Relaxed structures from a DFT study of these cases:
- bis(tert-butylimido)bis(dimethylamido)molybdenum adsorbed on a full inhibitor layer of butanal (bound by butanal → C4H7O* + ½ H2; 4.0 per nm²) on bare W(110)
- the reaction [C4H7O]* + Mo(NtBu)2(NMe2)2 → NMe2* + [C4H7O]Mo(NtBu)2(NMe2)* (Mo(NtBu)2(NMe2)2 = bis(tert-butylimido)bis(dimethylamido)molybdenum) at a full inhibitor layer of butanal (bound by butanal → C4H7O* + ½ H2; 4.0 per nm²) on bare W(110)
- the reaction Mo(NtBu)2(NMe2)2 → Mo(NtBu)2(NMe2)* + NMe2* (Mo(NtBu)2(NMe2)2 = bis(tert-butylimido)bis(dimethylamido)molybdenum) at a full inhibitor layer of butanal (bound by butanal → C4H7O* + ½ H2; 4.0 per nm²) on bare W(110)
- the reaction Mo(NtBu)2(NMe2)2 → Mo(NtBu)(NMe2)2* + NtBu* (Mo(NtBu)2(NMe2)2 = bis(tert-butylimido)bis(dimethylamido)molybdenum) at a full inhibitor layer of butanal (bound by butanal → C4H7O* + ½ H2; 4.0 per nm²) on bare W(110)
- bis(tert-butylimido)bis(dimethylamido)molybdenum adsorbed on a full inhibitor layer of butanal (bound by butanal → C4H7O* + ½ H2; 4.0 per nm²), less one molecule per cell, on bare W(110)
- the reaction Mo(NtBu)2(NMe2)2 → Mo(NtBu)2(NMe2)* + NMe2* (Mo(NtBu)2(NMe2)2 = bis(tert-butylimido)bis(dimethylamido)molybdenum) at a full inhibitor layer of butanal (bound by butanal → C4H7O* + ½ H2; 4.0 per nm²), less one molecule per cell, on bare W(110)
- the reaction [C4H7O]* + Mo(NtBu)2(NMe2)2 → NMe2* + [C4H7O]Mo(NtBu)2(NMe2)* (Mo(NtBu)2(NMe2)2 = bis(tert-butylimido)bis(dimethylamido)molybdenum) at a full inhibitor layer of butanal (bound by butanal → C4H7O* + ½ H2; 4.0 per nm²), less one molecule per cell, on bare W(110)
- the reaction Mo(NtBu)2(NMe2)2 → Mo(NtBu)(NMe2)2* + NtBu* (Mo(NtBu)2(NMe2)2 = bis(tert-butylimido)bis(dimethylamido)molybdenum) at a full inhibitor layer of butanal (bound by butanal → C4H7O* + ½ H2; 4.0 per nm²), less one molecule per cell, on bare W(110)

They can include metastable forms and reference structures, such as a clean host or a free molecule. Learned potentials proposed many of the starting structures, and made any amorphous part.

A slab (C20H35O5W84), relaxed in r2SCAN+rVV10 with the first 42 atoms held:
144
Lattice="12.9382 0 0 -5.9863 11.47 0 0 0 25" pbc="T T F"
W 3.862 0.273 6
W 11.586 0.819 6
W 6.373 1.365 6
W 1.159 1.912 6
W 8.883 2.458 6
W 3.669 3.004 6
W -1.545 3.55 6
W 6.179 4.096 6
W 0.965 4.643 6
W 8.69 5.189 6
W 3.476 5.735 6
W -1.738 6.281 6
W 5.986 6.827 6
W 0.772 7.374 6
W 8.497 7.92 6
W 3.283 8.466 6
W -1.931 9.012 6
W 5.793 9.558 6
W 0.579 10.104 6
W -4.635 10.651 6
W 3.09 11.197 6
W 0 0 8.235
W 7.724 0.546 8.235
W 2.51 1.092 8.235
W 10.235 1.639 8.235
W 5.021 2.185 8.235
W -0.193 2.731 8.235
W 7.531 3.277 8.235
W 2.317 3.823 8.235
W 10.042 4.37 8.235
W 4.828 4.916 8.235
W -0.386 5.462 8.235
W 7.338 6.008 8.235
W 2.124 6.554 8.235
W -3.09 7.101 8.235
W 4.635 7.647 8.235
W -0.579 8.193 8.235
W 7.145 8.739 8.235
W 1.931 9.285 8.235
W -3.283 9.832 8.235
W 4.441 10.378 8.235
W -0.772 10.924 8.235
W 6.375 1.349 10.412
W 8.696 5.175 10.415
W -1.951 9.016 10.446
W 3.86 0.269 10.474
W 11.601 0.824 10.486
W 1.169 1.912 10.475
W 8.88 2.462 10.478
W 3.651 3.018 10.498
W -1.539 3.553 10.458
W 6.179 4.086 10.49
W 0.963 4.644 10.48
W 3.481 5.721 10.49
W -1.751 6.292 10.484
W 5.968 6.819 10.49
W 0.758 7.379 10.457
W 8.495 7.903 10.479
W 3.272 8.463 10.478
W 5.797 9.541 10.475
W 0.564 10.108 10.484
W -4.654 10.648 10.485
W 3.085 11.201 10.451
W 10.256 1.64 12.568
W 5.058 2.158 12.602
W 7.546 3.259 12.589
W -0.378 5.455 12.559
W 7.325 5.962 12.612
W -3.095 7.129 12.599
W 1.93 9.268 12.568
W -3.317 9.805 12.611
W -0.798 10.915 12.609
W 6.95 11.455 12.645
W 2.511 1.051 12.669
W 2.32 3.828 12.693
W 4.596 7.635 12.662
W 7.096 8.734 12.725
W 4.414 10.401 12.726
W 7.71 0.529 12.767
W -0.171 2.712 12.815
W 10.023 4.364 12.763
W 4.827 4.921 12.781
W 2.111 6.569 12.78
W -0.625 8.184 12.815
C 9.489 0.421 14.443
O 3.654 3.922 14.365
C -1.176 4.304 14.43
O 5.938 8.069 14.356
C 3.966 1.488 14.522
C 1.186 8.074 14.469
H -0.632 5.289 14.621
C 6.379 5.678 14.64
C 6.855 7.057 14.625
O 8.131 0.537 14.698
H 2.829 1.446 14.651
H 10.018 1.408 14.651
C 4.464 2.832 14.69
O 10.407 4.46 14.692
O -0.177 8.214 14.72
H 1.726 9.046 14.689
H -0.988 10.989 14.71
H 5.278 5.687 14.834
C 4.26 10.721 14.913
C -0.452 3.149 14.984
C 1.894 6.882 14.963
H 7.108 3.718 15.23
H 12.12 0.248 15.299
C 4.67 0.403 15.328
H -1.166 2.454 15.434
H 1.176 6.18 15.391
H 7.603 7.356 15.357
H 3.592 9.996 15.383
H 5.163 3.052 15.49
H 1.52 3.923 15.469
H 3.78 7.792 15.487
C 7.132 4.758 15.595
H 8.19 5.035 15.587
H 5.608 0.801 15.729
H 6.071 10.039 15.809
C 5.486 10.961 15.773
C 3.051 7.099 15.92
H 1.324 1.4 16.049
C 0.666 3.463 15.973
H 3.574 6.145 16.047
H -3.087 10.829 15.996
C -2.172 11.25 16.422
C 1.112 2.225 16.733
H 0.305 4.207 16.699
H -1.627 10.446 16.918
C 6.587 4.824 17.021
H 5.529 4.549 17.059
H 3.534 0.527 17.166
H 10.587 0.895 17.184
H 2.087 8.583 17.181
C 5.121 11.403 17.189
H 2.007 2.422 17.327
C 2.594 7.62 17.282
H 0.325 1.886 17.41
H 6.673 5.839 17.416
H 7.137 4.154 17.684
H 1.891 6.926 17.749
H 4.453 10.671 17.652
H 11.992 0.027 17.821
H 3.441 7.754 17.96

A slab (C32H65MoN4O5W84), relaxed in r2SCAN+rVV10 with the first 42 atoms held:
191
Lattice="12.9382 0 0 -5.9863 11.47 0 0 0 30" pbc="T T F"
W 3.862 0.273 6
W 11.586 0.819 6
W 6.373 1.365 6
W 1.159 1.912 6
W 8.883 2.458 6
W 3.669 3.004 6
W -1.545 3.55 6
W 6.179 4.096 6
W 0.965 4.643 6
W 8.69 5.189 6
W 3.476 5.735 6
W -1.738 6.281 6
W 5.986 6.827 6
W 0.772 7.374 6
W 8.497 7.92 6
W 3.283 8.466 6
W -1.931 9.012 6
W 5.793 9.558 6
W 0.579 10.104 6
W -4.635 10.651 6
W 3.09 11.197 6
W 0 0 8.235
W 7.724 0.546 8.235
W 2.51 1.092 8.235
W 10.235 1.639 8.235
W 5.021 2.185 8.235
W -0.193 2.731 8.235
W 7.531 3.277 8.235
W 2.317 3.823 8.235
W 10.042 4.37 8.235
W 4.828 4.916 8.235
W -0.386 5.462 8.235
W 7.338 6.008 8.235
W 2.124 6.554 8.235
W -3.09 7.101 8.235
W 4.635 7.647 8.235
W -0.579 8.193 8.235
W 7.145 8.739 8.235
W 1.931 9.285 8.235
W -3.283 9.832 8.235
W 4.441 10.378 8.235
W -0.772 10.924 8.235
W 6.381 1.358 10.411
W 1.165 1.909 10.446
W 8.709 5.185 10.44
W -1.952 9.004 10.445
W 3.869 0.275 10.451
W 11.594 0.811 10.484
W 8.882 2.445 10.479
W 3.663 3.02 10.482
W -1.541 3.566 10.461
W 6.186 4.09 10.487
W 0.959 4.652 10.472
W 3.484 5.729 10.485
W -1.742 6.288 10.476
W 5.962 6.821 10.523
W 0.753 7.367 10.468
W 8.491 7.897 10.538
W 3.275 8.47 10.465
W 5.793 9.534 10.471
W 0.572 10.109 10.465
W -4.645 10.646 10.49
W 3.094 11.198 10.455
W 10.261 1.65 12.612
W 5.014 2.164 12.61
W 7.547 3.251 12.592
W 2.266 3.802 12.596
W 1.931 9.276 12.558
W -0.778 10.889 12.552
W 6.951 11.457 12.62
W 2.542 1.063 12.662
W -0.2 2.707 12.733
W 10.024 4.333 12.654
W -0.468 5.446 12.677
W 7.279 5.862 12.654
W 2.123 6.586 12.729
W -3.142 7.171 12.697
W 4.612 7.653 12.675
W -3.253 9.892 12.651
W 4.422 10.385 12.747
W 7.703 0.533 12.754
W -0.602 8.177 12.753
W 7.119 8.784 12.808
W 4.767 4.834 12.859
N -4.038 8.616 14.019
O 5.941 7.911 14.343
C 9.391 0.409 14.438
O 3.357 4.165 14.388
O -1.662 4.923 14.376
C 1.186 8.032 14.436
C 3.997 1.758 14.546
C 4.303 3.182 14.624
C -0.513 4.177 14.631
C 6.764 6.811 14.607
O 8.033 0.587 14.693
H 9.948 1.357 14.701
H 2.893 1.543 14.696
C 6.19 5.496 14.654
O -0.174 8.095 14.693
H 1.674 9.027 14.667
H 5.077 5.636 14.765
C 1.961 6.877 14.919
C 4.071 10.656 14.918
C -0.539 2.753 14.954
H 0.219 4.765 15.191
H 11.433 2.427 15.333
H 9.297 6.406 15.296
H 7.513 7.029 15.344
H -1.723 9.417 15.267
H 3.316 9.978 15.321
H -1.053 11.399 15.256
H 4.956 3.457 15.439
H 1.285 6.139 15.361
H 11.922 0.049 15.549
H 5.87 1.365 15.501
H 1.522 2.856 15.497
H 6.819 3.584 15.534
H 3.769 7.919 15.465
C -3.726 8.601 15.498
H -3.012 10.622 15.529
C 4.848 0.98 15.552
H 0.828 1.271 15.721
H -2.106 7.167 15.691
C 6.802 4.656 15.773
C -2.646 9.63 15.797
C 0.625 2.34 15.851
H 7.851 4.947 15.862
C -3.181 7.214 15.872
C 3.094 7.166 15.884
C 5.173 10.832 15.937
H 3.687 6.256 16.006
H 5.663 9.87 16.065
H -5.167 10.083 16.077
H 7.136 8.461 16.318
H 9.429 3.511 16.406
C 8.036 9.064 16.366
H -2.352 4.716 16.942
H -3.38 7.009 16.936
H -2.429 9.625 16.871
C 4.33 1.098 16.985
H 3.299 0.746 17.071
H 5.035 4.684 17.061
C 6.098 4.937 17.102
H 10.131 0.821 17.178
H 1.985 8.524 17.175
H 4.352 2.14 17.316
C 0.446 2.648 17.337
C 10.049 3.817 17.262
H 6.176 6 17.345
C 2.6 7.622 17.256
C 4.645 11.325 17.283
H -4.57 9.076 17.408
H 10.78 3.028 17.453
H 0.215 3.704 17.502
H 4.946 0.514 17.673
H 1.988 6.845 17.722
H -0.798 7.761 17.735
H 3.911 10.623 17.687
H -0.355 2.053 17.779
H 1.365 2.421 17.884
H 6.551 4.385 17.923
H -0.947 6.012 17.94
H 3.434 7.841 17.928
H 7.881 2.513 17.964
H 5.448 11.433 18.018
N 9.227 4.063 18.432
C -0.909 6.963 18.482
C 8.469 2.888 18.813
H 9.146 2.082 19.124
H -0.011 6.948 19.11
Mo 9.481 5.77 19.314
N -2.095 7.157 19.298
H -1.973 9.255 19.318
H 7.801 3.12 19.64
H 5.755 6.618 19.953
C -2.051 8.412 20.019
H 5.86 4.925 20.454
N 8.287 6.037 20.505
H -2.95 8.537 20.618
H -1.174 8.448 20.678
C 5.899 5.957 20.809
H 7.173 8.376 21.122
H 5.083 6.114 21.518
C 7.244 6.242 21.481
C 7.299 7.693 21.964
H 7.449 4.246 22.297
H 8.259 7.899 22.44
C 7.481 5.279 22.646
H 6.505 7.882 22.689
H 8.459 5.458 23.094
H 6.711 5.416 23.408

A slab (C32H65MoN4O5W84), relaxed in r2SCAN+rVV10 with the first 42 atoms held:
191
Lattice="12.9382 0 0 -5.9863 11.47 0 0 0 30" pbc="T T F"
W 3.862 0.273 6
W 11.586 0.819 6
W 6.373 1.365 6
W 1.159 1.912 6
W 8.883 2.458 6
W 3.669 3.004 6
W -1.545 3.55 6
W 6.179 4.096 6
W 0.965 4.643 6
W 8.69 5.189 6
W 3.476 5.735 6
W -1.738 6.281 6
W 5.986 6.827 6
W 0.772 7.374 6
W 8.497 7.92 6
W 3.283 8.466 6
W -1.931 9.012 6
W 5.793 9.558 6
W 0.579 10.104 6
W -4.635 10.651 6
W 3.09 11.197 6
W 0 0 8.235
W 7.724 0.546 8.235
W 2.51 1.092 8.235
W 10.235 1.639 8.235
W 5.021 2.185 8.235
W -0.193 2.731 8.235
W 7.531 3.277 8.235
W 2.317 3.823 8.235
W 10.042 4.37 8.235
W 4.828 4.916 8.235
W -0.386 5.462 8.235
W 7.338 6.008 8.235
W 2.124 6.554 8.235
W -3.09 7.101 8.235
W 4.635 7.647 8.235
W -0.579 8.193 8.235
W 7.145 8.739 8.235
W 1.931 9.285 8.235
W -3.283 9.832 8.235
W 4.441 10.378 8.235
W -0.772 10.924 8.235
W 6.379 1.358 10.441
W 1.166 1.908 10.449
W 0.767 7.381 10.442
W -1.937 9.013 10.436
W 3.865 0.265 10.461
W 11.593 0.808 10.494
W 8.871 2.463 10.486
W 3.657 3.008 10.482
W -1.552 3.548 10.453
W 6.185 4.095 10.512
W 0.954 4.643 10.457
W 8.675 5.179 10.457
W 3.486 5.723 10.471
W -1.744 6.279 10.466
W 5.973 6.831 10.501
W 8.485 7.905 10.497
W 3.301 8.472 10.484
W 5.8 9.541 10.469
W 0.572 10.109 10.472
W -4.648 10.644 10.483
W 3.094 11.195 10.453
W 0.004 0.004 12.615
W 10.213 1.637 12.574
W 4.987 2.142 12.63
W 2.271 3.829 12.625
W -0.361 5.425 12.564
W -3.068 7.075 12.565
W 4.663 7.664 12.641
W 1.947 9.284 12.557
W -3.318 9.863 12.636
W -0.804 10.878 12.615
W 7.7 0.527 12.724
W 2.504 1.079 12.66
W 7.523 3.313 12.69
W 4.746 4.934 12.721
W 2.094 6.575 12.706
W -0.582 8.147 12.744
W -0.195 2.71 12.781
W 10.054 4.346 12.751
W 7.327 6.009 12.771
W 7.197 8.688 12.759
W 4.457 10.367 12.811
O 3.519 4.161 14.319
C 9.353 0.46 14.409
C 1.209 8.038 14.423
N -4.313 9.247 14.435
C -1.106 4.237 14.481
H 9.891 1.445 14.623
H 2.674 1.686 14.595
C 3.82 1.71 14.577
C 4.313 3.063 14.629
H 1.702 9.052 14.613
O 8.002 0.585 14.689
H 7.062 2.649 14.657
O 10.47 4.41 14.701
C 6.784 4.843 14.712
H -0.535 5.186 14.715
H -3.183 7.406 14.693
O -0.147 8.114 14.69
H -1.74 10.399 14.681
H -0.056 11.102 14.776
C 2.023 6.909 14.894
H -5.445 10.989 14.889
C -0.465 3.002 14.968
H 5.746 4.949 15.041
C 7.497 6.084 15.031
H 3.95 7.898 15.022
C 4.112 10.782 14.96
H 8.508 3.625 15.117
C 7.422 3.561 15.217
C -3.487 8.329 15.227
H 8.526 5.895 15.336
H 3.39 10.04 15.311
C -1.019 10.968 15.304
H -1.227 2.352 15.401
H 4.991 3.295 15.438
H 1.42 6.172 15.428
C -4.787 10.261 15.381
H 1.47 3.804 15.479
C 3.306 7.233 15.634
H -2.561 8.808 15.557
C 4.398 0.838 15.7
H 11.812 0.347 15.77
H 3.88 6.313 15.773
H -3.954 10.831 15.816
H 1.25 2.111 15.862
C 0.747 3.086 15.876
O 6.855 6.966 15.92
H -4.02 7.97 16.109
H -0.78 10.308 16.14
C 5.029 11.15 16.115
H 5.196 1.405 16.186
H 7.585 9.784 16.186
H 3.619 0.707 16.463
H 5.518 10.248 16.493
C 7.144 3.253 16.69
H -2.016 6.095 16.729
H 9.705 1.249 16.86
H 6.084 3.293 16.942
H 2.434 8.791 16.878
H 7.526 2.264 16.953
C 3.074 7.91 16.982
C 10.232 0.367 17.236
C 0.41 3.436 17.322
H 7.66 3.999 17.293
H 10.026 3.904 17.39
H -0.083 4.406 17.38
H 4.018 8.232 17.428
H 2.581 7.225 17.677
H 3.492 11.164 17.656
H -0.264 2.692 17.752
C -1.95 6.414 17.771
Mo 7.172 7.019 17.848
H -2.092 7.494 17.812
H -3.361 10.06 17.827
H 1.314 3.474 17.938
H -5.601 11.346 17.914
H 10.882 0.702 18.046
H -0.949 6.187 18.143
N 8.623 6.107 18.171
C 10.06 4.178 18.447
N 7.337 8.681 18.403
C 9.931 5.695 18.62
H -1.925 3.842 18.857
C -3.504 9.847 18.887
H 9.258 3.661 18.978
N 5.799 6.272 19.045
C -5.704 11.041 18.957
H 6.589 4.321 19.071
H -2.973 8.927 19.125
C -4.992 9.712 19.218
H 6.172 10.94 19.181
H 4.847 4.42 19.378
H 4.88 8.115 19.479
H -3.063 10.662 19.467
H 0.699 0.357 19.592
C 5.815 4.912 19.552
H 3.845 6.697 19.71
C 4.868 7.081 19.813
C -2.849 6.051 20.102
H -2.908 7.129 20.252
H -1.882 5.702 20.47
H 5.997 4.906 20.637
H 9.3 5.577 20.69
C 7.773 9.331 20.695
H 5.128 7.052 20.882
H 8.225 8.358 20.892
H 6.714 9.274 20.948
H -4.694 10.078 21.338

A slab (C32H65MoN4O5W84), relaxed in r2SCAN+rVV10 with the first 42 atoms held:
191
Lattice="12.9382 0 0 -5.9863 11.47 0 0 0 30" pbc="T T F"
W 3.862 0.273 6
W 11.586 0.819 6
W 6.373 1.365 6
W 1.159 1.912 6
W 8.883 2.458 6
W 3.669 3.004 6
W -1.545 3.55 6
W 6.179 4.096 6
W 0.965 4.643 6
W 8.69 5.189 6
W 3.476 5.735 6
W -1.738 6.281 6
W 5.986 6.827 6
W 0.772 7.374 6
W 8.497 7.92 6
W 3.283 8.466 6
W -1.931 9.012 6
W 5.793 9.558 6
W 0.579 10.104 6
W -4.635 10.651 6
W 3.09 11.197 6
W 0 0 8.235
W 7.724 0.546 8.235
W 2.51 1.092 8.235
W 10.235 1.639 8.235
W 5.021 2.185 8.235
W -0.193 2.731 8.235
W 7.531 3.277 8.235
W 2.317 3.823 8.235
W 10.042 4.37 8.235
W 4.828 4.916 8.235
W -0.386 5.462 8.235
W 7.338 6.008 8.235
W 2.124 6.554 8.235
W -3.09 7.101 8.235
W 4.635 7.647 8.235
W -0.579 8.193 8.235
W 7.145 8.739 8.235
W 1.931 9.285 8.235
W -3.283 9.832 8.235
W 4.441 10.378 8.235
W -0.772 10.924 8.235
W 6.379 1.358 10.441
W 1.165 1.908 10.449
W 0.767 7.381 10.442
W -1.937 9.013 10.436
W 3.865 0.265 10.462
W 11.593 0.808 10.495
W 8.871 2.463 10.485
W 3.657 3.007 10.482
W -1.552 3.548 10.453
W 6.185 4.095 10.513
W 0.954 4.643 10.457
W 8.675 5.179 10.457
W 3.486 5.723 10.471
W -1.744 6.279 10.466
W 5.973 6.831 10.5
W 8.484 7.905 10.496
W 3.301 8.472 10.484
W 5.799 9.541 10.47
W 0.572 10.109 10.472
W -4.648 10.644 10.483
W 3.094 11.195 10.453
W 0.003 0.004 12.616
W 10.212 1.637 12.574
W 4.987 2.14 12.631
W 2.272 3.828 12.625
W -0.361 5.424 12.563
W -3.069 7.076 12.565
W 4.662 7.664 12.641
W 1.947 9.284 12.557
W -3.318 9.865 12.636
W -0.805 10.88 12.617
W 7.699 0.527 12.724
W 2.502 1.08 12.66
W 7.523 3.314 12.692
W 4.748 4.934 12.72
W 2.095 6.574 12.705
W -0.581 8.148 12.744
W -0.195 2.71 12.781
W 10.053 4.346 12.75
W 7.327 6.009 12.771
W 7.196 8.687 12.756
W 4.456 10.366 12.811
O 3.523 4.156 14.318
C 9.353 0.46 14.411
C 1.207 8.036 14.424
N -4.326 9.25 14.429
C -1.107 4.238 14.482
H 9.892 1.445 14.626
H 2.666 1.694 14.589
C 3.812 1.706 14.577
C 4.313 3.056 14.629
H 1.701 9.049 14.615
H -1.677 10.422 14.617
O 8.002 0.587 14.688
H 7.063 2.65 14.655
O 10.469 4.413 14.701
C 6.783 4.844 14.713
H -0.536 5.187 14.714
H -3.19 7.416 14.694
O -0.149 8.112 14.69
C 2.022 6.906 14.892
H -5.479 10.982 14.876
H -0.004 11.123 14.873
C -0.466 3.004 14.969
H 5.743 4.949 15.04
C 7.495 6.086 15.031
H 3.947 7.899 15.027
C 4.11 10.78 14.961
H 8.507 3.628 15.119
C 7.421 3.562 15.217
C -3.491 8.342 15.223
H 8.524 5.896 15.338
H 3.386 10.037 15.307
C -1 10.974 15.314
H -1.228 2.353 15.401
H 4.991 3.285 15.439
H 1.419 6.167 15.425
C -4.807 10.266 15.369
H 1.468 3.808 15.484
H -2.565 8.826 15.543
C 3.305 7.227 15.634
C 4.37 0.826 15.707
H 11.802 0.346 15.79
H 3.882 6.308 15.764
H -3.981 10.851 15.795
H 1.251 2.114 15.86
C 0.745 3.087 15.878
O 6.853 6.97 15.918
H -4.018 7.987 16.112
H -0.848 10.28 16.143
C 5.019 11.143 16.124
H 5.133 1.403 16.236
H 7.574 9.789 16.18
H 3.564 0.666 16.435
H 5.51 10.24 16.498
C 7.14 3.246 16.687
H -2.031 6.087 16.703
H 9.69 1.234 16.875
H 7.519 2.255 16.944
H 6.079 3.287 16.937
H 2.428 8.769 16.895
C 3.072 7.89 16.989
C 10.212 0.348 17.246
C 0.409 3.431 17.325
H 7.655 3.988 17.296
H 10.018 3.906 17.394
H -0.083 4.402 17.389
H 4.016 8.211 17.437
C -1.955 6.418 17.741
H 2.584 7.195 17.677
H 3.469 11.141 17.652
H -0.268 2.685 17.751
Mo 7.175 7.033 17.845
H -2.095 7.498 17.772
H -3.345 10.056 17.787
H 1.311 3.464 17.943
H -5.578 11.361 17.887
H 10.856 0.674 18.065
H -0.95 6.195 18.106
N 8.622 6.115 18.169
C 10.06 4.189 18.448
N 7.349 8.698 18.391
C 9.935 5.708 18.608
H -1.924 3.853 18.855
C -3.48 9.855 18.851
C -5.671 11.063 18.932
H 9.259 3.68 18.988
N 5.799 6.304 19.049
H 6.56 4.341 19.052
H -2.952 8.934 19.094
C -4.967 9.73 19.195
H 6.207 10.973 19.17
H 4.823 4.463 19.375
H -3.03 10.673 19.418
C 5.799 4.939 19.545
H 4.9 8.154 19.493
H 0.747 0.379 19.557
H 3.86 6.743 19.749
C 4.887 7.121 19.831
C -2.827 6.078 20.085
H -2.879 7.157 20.225
H -1.857 5.728 20.445
H 5.99 4.923 20.627
H 9.327 5.614 20.686
C 7.808 9.359 20.675
H 5.167 7.095 20.895
H 8.254 8.384 20.874
H 6.75 9.313 20.938
H -4.647 10.106 21.31
